Relaxed structures from a DFT study of EtCpH adsorbed on Al-terminated RuAl(100)

They can include metastable forms and reference structures, such as a clean host or a free molecule. Learned potentials proposed many of the starting structures, and made any amorphous part.

A slab (Al48C7H10Ru36), relaxed in rev-vdW-DF2 with the first 48 atoms held:
101
Lattice="10.7907 0 0 -4.1503 9.9606 0 0 0 27.5" pbc="T T F"
Al 0 0 6
Al 4.15 0.83 6
Al 8.3 1.66 6
Al 1.66 2.49 6
Al 5.81 3.32 6
Al -0.83 4.15 6
Al 3.32 4.98 6
Al 7.471 5.81 6
Al 0.83 6.64 6
Al 4.98 7.471 6
Al -1.66 8.3 6
Al 2.49 9.131 6
Ru 2.075 0.415 7.496
Ru 6.225 1.245 7.496
Ru -0.415 2.075 7.496
Ru 3.735 2.905 7.496
Ru 7.886 3.735 7.496
Ru 1.245 4.565 7.496
Ru 5.395 5.395 7.496
Ru -1.245 6.225 7.496
Ru 2.905 7.056 7.496
Ru 7.055 7.886 7.496
Ru 0.415 8.716 7.496
Ru 4.565 9.546 7.496
Al 0 0 8.993
Al 4.15 0.83 8.993
Al 8.3 1.66 8.993
Al 1.66 2.49 8.993
Al 5.81 3.32 8.993
Al -0.83 4.15 8.993
Al 3.32 4.98 8.993
Al 7.471 5.81 8.993
Al 0.83 6.64 8.993
Al 4.98 7.471 8.993
Al -1.66 8.3 8.993
Al 2.49 9.131 8.993
Ru 2.075 0.415 10.489
Ru 6.225 1.245 10.489
Ru -0.415 2.075 10.489
Ru 3.735 2.905 10.489
Ru 7.886 3.735 10.489
Ru 1.245 4.565 10.489
Ru 5.395 5.395 10.489
Ru -1.245 6.225 10.489
Ru 2.905 7.056 10.489
Ru 7.055 7.886 10.489
Ru 0.415 8.716 10.489
Ru 4.565 9.546 10.489
Al 0.006 0.006 11.97
Al 4.143 0.844 11.986
Al 8.295 1.656 11.969
Al 1.665 2.514 11.989
Al 5.799 3.314 11.976
Al -0.817 4.154 11.975
Al 3.316 4.961 11.992
Al 7.478 5.81 11.966
Al 0.835 6.624 11.985
Al 4.966 7.466 11.969
Al -1.67 8.303 11.962
Al 2.51 9.13 11.974
Ru 0.428 8.715 13.447
Ru 2.09 0.431 13.539
Ru 6.206 1.228 13.525
Ru -0.418 2.083 13.521
Ru 7.886 3.736 13.512
Ru 5.402 5.386 13.521
Ru -1.225 6.23 13.531
Ru 2.881 7.054 13.537
Ru 7.043 7.883 13.504
Ru 4.568 9.546 13.529
Ru 3.742 2.863 13.585
Ru 1.239 4.61 13.586
Al -1.653 8.307 14.734
Al 0.012 0 14.783
Al 8.283 1.656 14.775
Al 1.653 2.503 14.811
Al 5.82 3.297 14.8
Al -0.837 4.161 14.808
Al 3.329 4.979 14.803
Al 7.487 5.82 14.783
Al 4.963 7.464 14.776
Al 2.48 9.128 14.858
Al 4.174 0.7 15.033
Al 0.797 6.76 15.046
H -1.313 8.41 16.723
C 4.415 0.033 17.042
C 0.754 7.534 17.019
C 1.984 8.346 17.195
C 1.717 9.695 17.187
H 6.622 0.509 17.347
C -0.352 8.587 17.295
H 2.975 7.917 17.356
H 4.354 2.106 17.671
H 0.715 6.674 17.709
H 2.814 1.268 17.813
C 3.902 1.143 17.978
H -0.713 8.502 18.339
C 4.171 0.932 19.473
H 5.25 0.846 19.672
H 3.692 0.018 19.854
H 3.784 1.776 20.064

A slab (Al48C7H10Ru36), relaxed in rev-vdW-DF2 with the first 48 atoms held:
101
Lattice="10.7907 0 0 -4.1503 9.9606 0 0 0 27.5" pbc="T T F"
Al 0 0 6
Al 4.15 0.83 6
Al 8.3 1.66 6
Al 1.66 2.49 6
Al 5.81 3.32 6
Al -0.83 4.15 6
Al 3.32 4.98 6
Al 7.471 5.81 6
Al 0.83 6.64 6
Al 4.98 7.471 6
Al -1.66 8.3 6
Al 2.49 9.131 6
Ru 2.075 0.415 7.496
Ru 6.225 1.245 7.496
Ru -0.415 2.075 7.496
Ru 3.735 2.905 7.496
Ru 7.886 3.735 7.496
Ru 1.245 4.565 7.496
Ru 5.395 5.395 7.496
Ru -1.245 6.225 7.496
Ru 2.905 7.056 7.496
Ru 7.055 7.886 7.496
Ru 0.415 8.716 7.496
Ru 4.565 9.546 7.496
Al 0 0 8.993
Al 4.15 0.83 8.993
Al 8.3 1.66 8.993
Al 1.66 2.49 8.993
Al 5.81 3.32 8.993
Al -0.83 4.15 8.993
Al 3.32 4.98 8.993
Al 7.471 5.81 8.993
Al 0.83 6.64 8.993
Al 4.98 7.471 8.993
Al -1.66 8.3 8.993
Al 2.49 9.131 8.993
Ru 2.075 0.415 10.489
Ru 6.225 1.245 10.489
Ru -0.415 2.075 10.489
Ru 3.735 2.905 10.489
Ru 7.886 3.735 10.489
Ru 1.245 4.565 10.489
Ru 5.395 5.395 10.489
Ru -1.245 6.225 10.489
Ru 2.905 7.056 10.489
Ru 7.055 7.886 10.489
Ru 0.415 8.716 10.489
Ru 4.565 9.546 10.489
Al 0.001 0.008 11.969
Al 4.149 0.845 11.97
Al 8.302 1.673 11.976
Al 1.668 2.474 11.975
Al 5.827 3.331 11.991
Al -0.844 4.151 11.986
Al 3.333 4.982 11.987
Al 7.452 5.796 11.987
Al 0.825 6.647 11.963
Al 4.981 7.458 11.975
Al -1.663 8.292 11.97
Al 2.493 9.124 11.966
Ru 2.076 0.413 13.528
Ru 6.236 1.242 13.521
Ru -0.408 2.101 13.524
Ru 3.728 2.928 13.538
Ru 1.245 4.553 13.455
Ru -1.252 6.202 13.536
Ru 2.909 7.036 13.532
Ru 7.048 7.885 13.52
Ru 0.414 8.727 13.504
Ru 4.564 9.545 13.512
Ru 7.93 3.744 13.586
Ru 5.353 5.384 13.583
Al 0.825 6.631 14.738
Al -0.003 0.017 14.773
Al 4.149 0.848 14.777
Al 8.325 1.661 14.803
Al 5.816 3.313 14.802
Al 7.456 5.813 14.8
Al 4.97 7.473 14.807
Al -1.654 8.287 14.78
Al 2.488 9.112 14.785
Al 1.654 2.499 14.858
Al 3.199 4.968 15.039
Al -0.705 4.175 15.062
H 0.864 6.258 16.771
C 2.498 4.723 17.031
C 0.934 2.953 17.146
C 0.047 4.162 17.053
C 2.269 3.279 17.209
H 0.541 1.948 17.32
C 1.086 5.297 17.32
H 8.268 5.47 17.258
H 3.071 2.553 17.362
H 3.284 5.121 17.695
H 9.102 3.213 17.948
C -1.058 4.105 18.125
C -1.949 5.341 18.195
H -1.362 6.261 18.343
H 1.017 5.624 18.379
H 8.115 5.266 19.017
H -0.59 3.953 19.12

A slab (Al48C7H10Ru36), relaxed in rev-vdW-DF2 with the first 48 atoms held:
101
Lattice="10.7907 0 0 -4.1503 9.9606 0 0 0 27.5" pbc="T T F"
Al 0 0 6
Al 4.15 0.83 6
Al 8.3 1.66 6
Al 1.66 2.49 6
Al 5.81 3.32 6
Al -0.83 4.15 6
Al 3.32 4.98 6
Al 7.471 5.81 6
Al 0.83 6.64 6
Al 4.98 7.471 6
Al -1.66 8.3 6
Al 2.49 9.131 6
Ru 2.075 0.415 7.496
Ru 6.225 1.245 7.496
Ru -0.415 2.075 7.496
Ru 3.735 2.905 7.496
Ru 7.886 3.735 7.496
Ru 1.245 4.565 7.496
Ru 5.395 5.395 7.496
Ru -1.245 6.225 7.496
Ru 2.905 7.056 7.496
Ru 7.055 7.886 7.496
Ru 0.415 8.716 7.496
Ru 4.565 9.546 7.496
Al 0 0 8.993
Al 4.15 0.83 8.993
Al 8.3 1.66 8.993
Al 1.66 2.49 8.993
Al 5.81 3.32 8.993
Al -0.83 4.15 8.993
Al 3.32 4.98 8.993
Al 7.471 5.81 8.993
Al 0.83 6.64 8.993
Al 4.98 7.471 8.993
Al -1.66 8.3 8.993
Al 2.49 9.131 8.993
Ru 2.075 0.415 10.489
Ru 6.225 1.245 10.489
Ru -0.415 2.075 10.489
Ru 3.735 2.905 10.489
Ru 7.886 3.735 10.489
Ru 1.245 4.565 10.489
Ru 5.395 5.395 10.489
Ru -1.245 6.225 10.489
Ru 2.905 7.056 10.489
Ru 7.055 7.886 10.489
Ru 0.415 8.716 10.489
Ru 4.565 9.546 10.489
Al 0.01 0.002 11.97
Al 4.152 0.82 11.986
Al 8.296 1.658 11.97
Al 1.651 2.492 11.967
Al 5.82 3.322 11.986
Al -0.833 4.153 11.973
Al 3.315 4.992 11.98
Al 7.466 5.806 11.972
Al 0.832 6.658 11.983
Al 4.975 7.458 11.976
Al -1.651 8.304 11.974
Al 2.489 9.118 11.981
Ru 2.102 0.421 13.534
Ru 6.208 1.248 13.509
Ru -0.421 2.074 13.517
Ru 3.742 2.9 13.464
Ru 7.87 3.731 13.534
Ru 1.242 4.577 13.54
Ru 5.389 5.368 13.538
Ru -1.25 6.232 13.522
Ru 7.058 7.884 13.516
Ru 4.578 9.535 13.522
Ru 2.907 7.039 13.558
Ru 0.41 8.756 13.567
Al 0.024 0.009 14.785
Al 8.277 1.65 14.777
Al 1.677 2.497 14.765
Al -0.844 4.146 14.788
Al 7.459 5.802 14.793
Al 0.82 6.663 14.799
Al 4.989 7.445 14.795
Al -1.662 8.314 14.806
Al 2.494 9.153 14.794
Al 3.334 4.907 14.867
Al 5.795 3.286 14.985
Al 4.157 0.924 15.06
H 2.028 2.154 16.763
C 5.255 2.925 16.946
C 4.244 1.723 16.967
C 4.486 4.082 17.419
C 2.916 2.344 17.454
H 6.18 2.755 17.523
H 1.218 4.708 17.486
H 2.863 6.654 17.5
C 3.16 3.825 17.62
H 4.944 5.062 17.587
H 4.583 0.956 17.684
C 2.094 4.723 18.168
H 2.53 1.902 18.396
C 2.519 6.166 18.427
H 1.679 6.757 18.821
H 1.722 4.269 19.108
H 3.34 6.216 19.158

A slab (Al48C7H10Ru36), relaxed in rev-vdW-DF2 with the first 48 atoms held:
101
Lattice="10.7907 0 0 -4.1503 9.9606 0 0 0 27.5" pbc="T T F"
Al 0 0 6
Al 4.15 0.83 6
Al 8.3 1.66 6
Al 1.66 2.49 6
Al 5.81 3.32 6
Al -0.83 4.15 6
Al 3.32 4.98 6
Al 7.471 5.81 6
Al 0.83 6.64 6
Al 4.98 7.471 6
Al -1.66 8.3 6
Al 2.49 9.131 6
Ru 2.075 0.415 7.496
Ru 6.225 1.245 7.496
Ru -0.415 2.075 7.496
Ru 3.735 2.905 7.496
Ru 7.886 3.735 7.496
Ru 1.245 4.565 7.496
Ru 5.395 5.395 7.496
Ru -1.245 6.225 7.496
Ru 2.905 7.056 7.496
Ru 7.055 7.886 7.496
Ru 0.415 8.716 7.496
Ru 4.565 9.546 7.496
Al 0 0 8.993
Al 4.15 0.83 8.993
Al 8.3 1.66 8.993
Al 1.66 2.49 8.993
Al 5.81 3.32 8.993
Al -0.83 4.15 8.993
Al 3.32 4.98 8.993
Al 7.471 5.81 8.993
Al 0.83 6.64 8.993
Al 4.98 7.471 8.993
Al -1.66 8.3 8.993
Al 2.49 9.131 8.993
Ru 2.075 0.415 10.489
Ru 6.225 1.245 10.489
Ru -0.415 2.075 10.489
Ru 3.735 2.905 10.489
Ru 7.886 3.735 10.489
Ru 1.245 4.565 10.489
Ru 5.395 5.395 10.489
Ru -1.245 6.225 10.489
Ru 2.905 7.056 10.489
Ru 7.055 7.886 10.489
Ru 0.415 8.716 10.489
Ru 4.565 9.546 10.489
Al 10.786 0.005 11.964
Al 4.16 0.827 11.97
Al 8.3 1.666 11.981
Al 1.655 2.497 11.971
Al 5.84 3.314 11.983
Al -0.833 4.147 11.982
Al 3.304 5.004 11.983
Al 7.462 5.799 11.977
Al 0.834 6.64 11.978
Al 4.974 7.458 11.976
Al -1.655 8.298 11.964
Al 2.488 9.13 11.981
Ru 3.762 2.943 13.449
Ru 2.072 0.414 13.51
Ru -0.403 2.076 13.54
Ru 1.26 4.564 13.547
Ru 5.367 5.351 13.531
Ru -1.25 6.228 13.52
Ru 7.055 7.886 13.512
Ru 0.411 8.723 13.536
Ru 4.569 9.542 13.52
Ru 6.22 1.261 13.552
Ru 7.868 3.731 13.562
Ru 2.906 7.041 13.553
Al 4.128 0.887 14.781
Al 8.3 1.656 14.802
Al 1.732 2.498 14.793
Al -0.826 4.154 14.795
Al 7.444 5.807 14.78
Al 0.828 6.636 14.799
Al 4.985 7.444 14.776
Al -1.663 8.305 14.793
Al 2.491 9.133 14.792
Al -4.146 9.96 14.795
Al 3.313 4.953 15.037
Al 5.78 3.305 15.052
H 5.459 5.596 17.047
C 5.406 3.362 17.109
C 3.409 4.726 17.134
C 4.212 2.526 17.364
C 3.079 3.296 17.364
H 1.484 5.68 17.384
H 4.233 1.441 17.518
H 2.062 2.919 17.529
C 4.906 4.763 17.524
H 6.323 3.026 17.62
H 2.859 6.771 17.568
C 2.505 5.753 17.818
H 5.014 4.893 18.623
C 2.388 5.617 19.341
H 2.006 4.623 19.62
H 3.362 5.747 19.833
H 1.703 6.374 19.751

A slab (Al48C7H10Ru36), relaxed in rev-vdW-DF2 with the first 48 atoms held:
101
Lattice="10.7907 0 0 -4.1503 9.9606 0 0 0 27.5" pbc="T T F"
Al 0 0 6
Al 4.15 0.83 6
Al 8.3 1.66 6
Al 1.66 2.49 6
Al 5.81 3.32 6
Al -0.83 4.15 6
Al 3.32 4.98 6
Al 7.471 5.81 6
Al 0.83 6.64 6
Al 4.98 7.471 6
Al -1.66 8.3 6
Al 2.49 9.131 6
Ru 2.075 0.415 7.496
Ru 6.225 1.245 7.496
Ru -0.415 2.075 7.496
Ru 3.735 2.905 7.496
Ru 7.886 3.735 7.496
Ru 1.245 4.565 7.496
Ru 5.395 5.395 7.496
Ru -1.245 6.225 7.496
Ru 2.905 7.056 7.496
Ru 7.055 7.886 7.496
Ru 0.415 8.716 7.496
Ru 4.565 9.546 7.496
Al 0 0 8.993
Al 4.15 0.83 8.993
Al 8.3 1.66 8.993
Al 1.66 2.49 8.993
Al 5.81 3.32 8.993
Al -0.83 4.15 8.993
Al 3.32 4.98 8.993
Al 7.471 5.81 8.993
Al 0.83 6.64 8.993
Al 4.98 7.471 8.993
Al -1.66 8.3 8.993
Al 2.49 9.131 8.993
Ru 2.075 0.415 10.489
Ru 6.225 1.245 10.489
Ru -0.415 2.075 10.489
Ru 3.735 2.905 10.489
Ru 7.886 3.735 10.489
Ru 1.245 4.565 10.489
Ru 5.395 5.395 10.489
Ru -1.245 6.225 10.489
Ru 2.905 7.056 10.489
Ru 7.055 7.886 10.489
Ru 0.415 8.716 10.489
Ru 4.565 9.546 10.489
Al 4.15 0.841 11.983
Al 8.295 1.646 11.978
Al 1.667 2.496 11.973
Al 5.809 3.309 11.982
Al -0.828 4.159 11.973
Al 3.328 4.95 11.98
Al 7.482 5.814 11.981
Al 0.799 6.635 11.981
Al 5.025 7.477 11.973
Al -1.672 8.296 11.982
Al 2.478 9.175 11.975
Al 6.631 9.95 11.978
Ru 2.923 7.08 13.368
Ru 2.064 0.421 13.528
Ru -0.416 2.074 13.509
Ru 7.894 3.726 13.527
Ru 1.268 4.6 13.522
Ru 5.377 5.41 13.507
Ru 0.432 8.698 13.511
Ru 6.227 1.227 13.558
Ru 3.73 2.928 13.557
Ru -1.224 6.229 13.557
Ru 7.035 7.878 13.555
Ru 4.532 9.493 13.55
Al 4.15 0.816 14.787
Al 8.307 1.627 14.792
Al 1.652 2.523 14.792
Al 5.808 3.337 14.789
Al -0.798 4.155 14.792
Al 7.458 5.802 14.787
Al -1.647 8.304 14.789
Al 6.608 9.953 14.789
Al 3.313 5.06 14.993
Al 0.902 6.655 15.005
Al 4.941 7.434 15.044
Al 2.47 9.084 15.024
C 3.169 6.048 16.813
C 1.875 6.895 16.82
C 2.347 8.36 16.932
C 4.358 7.029 16.99
H 5.917 5.547 17.294
H 7.06 7.848 17.318
H 1.614 8.986 17.475
H 4.319 9.195 17.503
H 3.149 5.283 17.616
H 1.207 6.593 17.649
C 3.711 8.276 17.622
C 5.482 6.421 17.827
C 6.6 7.392 18.212
H 3.588 8.115 18.719
H 5.044 5.997 18.756
H 7.398 6.885 18.776
H 6.215 8.21 18.838
